Relaxed structures: amorphous Sn51Ga39Zn10 oxide

A learned potential made each cell by melting and quenching, and DFT then relaxed it at 0 K.

A cell of the glass, with its volume free (Ga14O61Sn18Zn4), relaxed in r2SCAN+rVV10:
97
Lattice="10.6063 0 0 0 10.6063 0 0 0 10.6063" pbc="T T T"
O 6.652 5.727 0.004
O 9.87 1.756 0.066
O 2.051 2.933 0.142
O 6.216 8.417 0.123
Sn 0.042 10.439 0.13
Ga 5.59 10.198 0.174
O 0.762 8.423 0.271
O 3.632 5.657 0.539
Zn 0.111 6.515 0.743
Ga 2.534 8.975 0.669
Ga 3.06 1.581 0.853
Ga 5.989 4.171 0.935
O 10.372 4.529 0.855
O 1.88 0.119 0.972
Sn 7.532 7.276 1.088
O 7.686 3.417 1.168
Ga 8.376 1.602 1.317
O 6.666 0.842 1.452
O 9.179 10.435 1.529
O 3.344 7.878 1.835
O 4.625 9.891 1.799
Ga 2.974 6.123 2.348
O 8.982 6.365 2.267
Sn 9.041 4.315 2.376
O 1.123 6.588 2.418
O 3.891 1.91 2.512
O 5.395 4.389 2.727
O 6.372 7.286 2.677
Sn 5.438 0.61 3.012
O 9.168 2.33 2.987
Ga 4.765 8.352 2.978
Ga 9.707 10.263 3.246
O 2.715 4.467 3.332
O 0.881 10.268 3.393
O 9.188 8.553 3.617
Sn 10.382 6.949 3.835
O 10.271 4.724 3.947
O 4.16 6.75 3.856
Sn 4.238 3.252 4.033
O 7.69 4.803 4.047
Sn 5.956 5.855 4.127
O 5.902 9.528 4.133
O 8.327 0.168 4.397
O 3.606 10.467 4.421
Sn 1.825 0.648 4.75
O 5.528 1.72 4.695
Ga 8.939 1.849 4.787
Sn 1.468 4.577 4.895
O 2.509 2.57 5.141
O 1.199 6.61 5.23
Sn 8.005 8.783 5.31
O 9.054 6.909 5.404
O 0.026 1.444 5.488
O 5.115 4.463 5.473
O 6.464 7.305 5.515
Sn 8.776 4.969 5.77
Sn 4.977 10.444 5.895
O 8.294 3.005 6.007
O 0.02 4.483 6.454
O 6.805 9.965 6.539
O 1.678 10.299 6.498
O 2.578 4.838 6.557
O 9.345 9.44 6.841
O 4.331 8.713 6.859
O 7.328 5.175 7.221
Ga 5.666 7.445 7.204
Zn 2.283 2.977 7.276
Sn 10.598 0.541 7.357
Ga 5.24 4.398 7.384
Sn 1.144 6.009 7.413
O 4.057 0.672 7.507
Ga 8.049 2.804 7.874
O 8.762 1.119 7.992
O 6.229 2.862 7.984
O 9.902 6.565 8.022
O 1.665 7.817 8.021
Sn 2.828 9.486 8.05
O 0.739 2.3 8.152
O 4.922 6.079 8.202
O 7.223 7.83 8.204
O 3.831 3.389 8.323
Sn 7.809 9.868 8.308
Ga 4.972 1.817 8.926
Sn 8.163 5.983 8.873
Zn 10.506 8.203 8.897
O 1.076 10.338 8.929
O 8.96 4.002 8.986
O 1.477 4.935 9.183
O 6.422 0.314 9.267
O 9.248 9.53 9.597
Sn 0.199 3.396 9.839
O 3.658 8.762 9.767
Ga 3.215 4.228 10.007
Zn 4.719 7.01 10.127
O 4.146 0.761 10.23
O 9.003 7.005 10.381
O 4.836 3.221 10.561

A cell of the glass, with its volume free (Ga14O62Sn19Zn3), relaxed in r2SCAN+rVV10:
98
Lattice="10.7326 0 0 0 10.7326 0 0 0 10.7326" pbc="T T T"
Ga 5.932 2.692 0.086
O 0.546 1.093 0.209
O 2.543 7.432 0.189
Sn 0.413 3.462 0.349
O 8.71 9.26 0.254
O 3.169 1.205 0.55
O 10.669 5.376 0.47
O 6.321 10.392 0.628
O 6.967 3.979 0.939
O 7.925 6.647 0.898
O 8.782 0.945 1.016
O 2.308 3.629 1.07
Ga 4.632 0.232 1.227
O 0.003 7.808 1.245
O 5.265 7.745 1.423
O 1.68 9.882 1.442
Sn 6.115 5.807 1.478
O 5.438 1.89 1.67
Ga 7.922 10.167 1.728
Sn 8.551 2.934 1.795
Sn 9.673 6.304 1.95
Sn 1.85 7.955 2.03
Sn 0.394 0.634 2.241
O 10.559 2.684 2.195
O 4.844 4.518 2.433
Sn 2.92 4.226 2.85
O 8.762 4.766 2.851
O 1.415 5.774 2.86
O 4.205 10.188 2.874
O 9.647 10.165 2.958
O 6.957 9.445 3.136
O 7.654 1.999 3.237
Sn 5.176 8.305 3.333
O 6.369 6.605 3.395
O 3.318 7.497 3.362
Sn 5.806 2.731 3.539
O 3.742 2.52 3.74
O 1.484 0.819 3.826
O 9.1 7.171 3.753
Ga 3.305 0.7 3.979
O 0.915 8.284 3.978
Ga 7.801 5.733 4.239
Sn 9.796 8.901 4.547
O 6.67 4.195 4.664
Sn 1.787 6.571 4.738
Ga 6.764 10.341 4.734
O 5.716 1.074 4.802
O 3.033 4.932 4.762
O 5.456 8.955 5.271
O 8.397 10.09 5.531
O 3.307 0.136 5.756
O 0.548 5.593 6.025
O 8.061 5.824 6.086
O 2.848 7.599 6.097
Ga 3.799 4.314 6.32
O 1.726 2.729 6.414
O 10.115 8.107 6.419
Ga 6.567 4.555 6.5
O 5.102 3.114 6.607
O 0.089 10.591 6.611
Zn 5.898 1.458 6.772
Sn 4.068 9.189 6.767
O 7.865 1.898 6.91
O 5.082 5.62 6.948
Ga 9.025 0.434 7.015
Sn 1.837 0.856 6.952
Sn 9.701 6.228 7.183
Ga 1.028 3.974 7.565
O 2.676 4.909 7.698
Ga 2.704 6.72 7.739
Ga 0.553 8.918 7.678
O 2.298 9.66 7.745
O 5.4 10.509 7.671
O 9.952 4.305 7.884
O 7.155 4.367 8.291
O 1.005 7.141 8.32
O 4.074 7.778 8.331
O 9.91 1.491 8.531
O 8.336 10.167 8.523
Sn 8.486 2.956 8.623
O 2.558 1.203 8.799
Zn 5.277 4.914 8.79
O 9.276 7.031 8.98
O 1.419 3.478 9.391
Sn 6.477 10.357 9.354
O 6.396 8.329 9.504
O 0.405 9.622 9.457
O 6.936 1.68 9.577
O 4.624 3.304 9.71
Sn 9.624 0.136 10.038
Ga 2.985 2.653 10.067
Ga 8.044 7.732 10.107
Zn 0.491 6.99 10.174
Sn 2.148 10.5 10.209
Sn 4.484 7.801 10.305
O 4.059 9.781 10.348
O 5.202 5.922 10.397
O 9.206 3.222 10.548

A cell of the glass, with its volume free (Ga14O61Sn18Zn4), relaxed in r2SCAN+rVV10:
97
Lattice="10.6511 0 0 0 10.6511 0 0 0 10.6511" pbc="T T T"
O 5.109 0.712 0.007
O 2.507 1.596 0.088
O 3.885 4.919 0.114
Ga 6.428 7.227 0.473
O 4.775 8.458 0.573
O 8.246 6.497 0.841
O 1.897 9.447 0.788
Sn 1.009 0.56 0.952
O 0.878 4.296 1.046
O 8.678 3.891 1.177
Sn 6.467 10.428 1.152
Sn 3.984 1.632 1.509
O 5.465 3.148 1.507
Zn 9.474 8.249 1.494
O 7.244 8.647 1.666
Ga 7.226 2.961 1.83
O 7.769 1.191 1.869
Sn 3.101 8.267 1.893
O 10.613 1.886 2.022
Sn 4.335 4.873 2.037
O 5.803 6.341 1.99
O 2.781 6.323 2.236
O 3.118 3.217 2.398
O 10.184 9.94 2.404
O 10.258 6.773 2.532
O 2.453 0.615 2.625
Sn 8.795 5.385 2.575
O 5.216 0.414 2.66
Ga 9.282 0.885 2.891
Sn 1.167 3.426 2.871
Ga 6.389 7.839 3.23
O 7.429 4.03 3.373
O 1.651 8.349 3.419
O 4.562 8.507 3.351
O 10.127 4.28 3.647
Sn 1.159 6.469 3.838
O 4.77 4.833 4.02
O 7.639 6.611 4.043
O 2.068 4.794 4.197
Ga 0.295 9.402 4.183
O 6.855 9.447 4.22
Ga 2.208 0.917 4.497
O 1.076 2.312 4.548
Sn 5.044 10.132 4.637
O 9.012 0.971 4.653
Sn 6.554 4.935 4.952
O 9.421 8.82 5.014
O 3.996 1.144 5.062
Zn 10.127 3.233 5.328
Ga 3.597 5.316 5.432
O 10.528 6.549 5.356
O 1.451 10.17 5.377
Ga 8.793 7.087 5.828
Sn 8.136 10.181 5.782
O 2.427 6.719 5.882
O 5.357 6.121 6.117
O 4.373 8.929 6.114
O 6.282 3.264 6.151
O 8.115 5.115 6.203
O 6.394 0.35 6.418
Ga 4.731 2.284 6.381
O 3.491 3.683 6.358
O 7.461 8.247 6.563
O 0.476 4.267 6.677
O 9.276 2.445 6.885
Ga 2.813 8.341 6.964
Sn 0.705 6.154 7.228
Ga 1.974 3.502 7.386
Sn 5.744 7.724 7.36
Sn 7.785 3.567 7.568
O 9.475 6.869 7.638
O 9.196 10.425 7.568
O 1.582 1.731 7.688
O 1.173 8.014 7.82
O 4.481 1.558 8.036
Sn 10.333 1.32 8.186
O 3.98 7.277 8.182
O 2.155 5.04 8.432
Sn 6.129 0.563 8.647
O 5.486 9.336 8.614
O 7.226 2.165 8.818
O 2.733 9.661 8.771
Zn 2.907 0.923 8.945
O 8.403 4.547 9.18
O 6.851 7.099 9.297
Zn 9.021 9.642 9.342
Sn 8.839 6.497 9.475
Ga 3.991 8.542 9.551
Ga 1.164 8.75 9.624
O 0.248 10.517 9.735
O 0.007 5.57 9.766
O 10.365 2.317 9.854
O 7.466 10.368 10.06
O 9.921 8.174 10.19
Ga 9.918 3.93 10.446
Sn 2.022 5.431 10.412
O 2.345 7.401 10.372

A cell of the glass, with its volume free (Ga14O61Sn18Zn4), relaxed in r2SCAN+rVV10:
97
Lattice="10.7052 0 0 0 10.7052 0 0 0 10.7052" pbc="T T T"
Sn 6.036 4.042 0.196
Sn 0.082 9.36 0.166
O 2.61 2.3 0.308
Sn 0.968 3.343 0.271
O 8.586 6.132 0.338
O 2.854 6.353 0.302
O 1.811 10.266 0.353
O 9.733 3.401 0.773
O 5.433 5.933 0.973
O 5.469 2.197 1.162
O 9.342 9.089 1.436
Ga 7.648 9.707 1.402
O 6.653 8.135 1.502
O 3.965 8.776 1.583
O 7.243 4.194 1.815
Sn 1.583 6.525 1.751
Sn 9.159 4.946 1.87
O 1.381 4.452 1.972
Zn 3.427 1.862 2.059
O 1.109 8.48 2.073
Ga 2.496 9.741 2.284
O 10.385 6.37 2.484
Sn 4.983 7.29 2.539
O 7.636 0.331 2.692
O 1.928 0.75 2.74
Ga 6.202 1.469 2.74
O 4.699 0.465 3.013
O 3.083 6.675 3.2
O 3.455 3.32 3.403
Zn 10.156 8.253 3.385
Ga 6.87 4.398 3.647
Ga 1.783 3.973 3.752
O 8.732 4.435 3.81
O 6.169 6.068 3.861
O 10.268 10.276 3.919
O 0.463 2.677 4.011
O 6.068 2.809 4.041
Ga 0.867 0.83 4.234
O 8.254 8.488 4.221
O 2.786 9.389 4.187
O 5.426 8.433 4.252
Sn 8.427 10.453 4.596
Ga 2.308 7.667 4.703
Sn 4.601 10.213 4.808
Ga 4.368 2.736 4.876
Ga 9.707 3.308 4.974
O 0.489 7.477 4.971
O 8.713 1.754 5.095
O 1.823 5.161 5.135
O 6.519 0.362 5.254
Sn 6.932 7.413 5.313
O 3.573 1.181 5.395
Ga 0.244 5.928 6.019
O 0.937 0.762 6.129
Zn 3.507 5.432 6.211
O 8.309 6.301 6.241
O 3.315 7.302 6.18
O 10.163 4.33 6.339
O 4.292 3.72 6.367
O 6.906 3.49 6.592
Sn 7.44 1.613 6.684
O 5.669 6.321 6.768
O 6.55 8.759 6.84
O 4.039 9.862 6.769
O 8.801 10.314 6.789
Ga 2.656 0.47 6.942
Sn 7.253 5.173 7.512
Sn 4.678 8.063 7.499
Sn 10.475 0.538 7.844
O 0.464 6.597 7.802
O 9.043 1.961 7.873
O 6.513 0.568 8.134
Ga 3.785 3.415 8.128
O 2.855 1.868 8.184
O 3.117 5.107 8.209
Sn 7.657 9.511 8.445
O 1.545 10.471 8.422
O 8.847 4.644 8.708
O 3.202 8.047 8.865
O 8.23 7.609 9.015
Sn 2.057 6.444 9.183
O 6.345 5.391 9.35
Sn 9.8 6.288 9.32
O 5.762 8.369 9.334
O 9.634 10.016 9.275
Ga 9.128 2.923 9.509
O 4.975 3.032 9.472
O 0.139 2.045 9.601
Ga 2.489 0.825 9.779
O 0.675 5.01 9.934
O 4.228 0.144 10.028
Sn 5.898 1.206 9.98
O 7.402 2.638 10.135
O 0.442 7.514 10.258
Zn 4.057 8.93 10.391
Sn 6.791 7.028 10.493
O 7.173 10.383 10.454
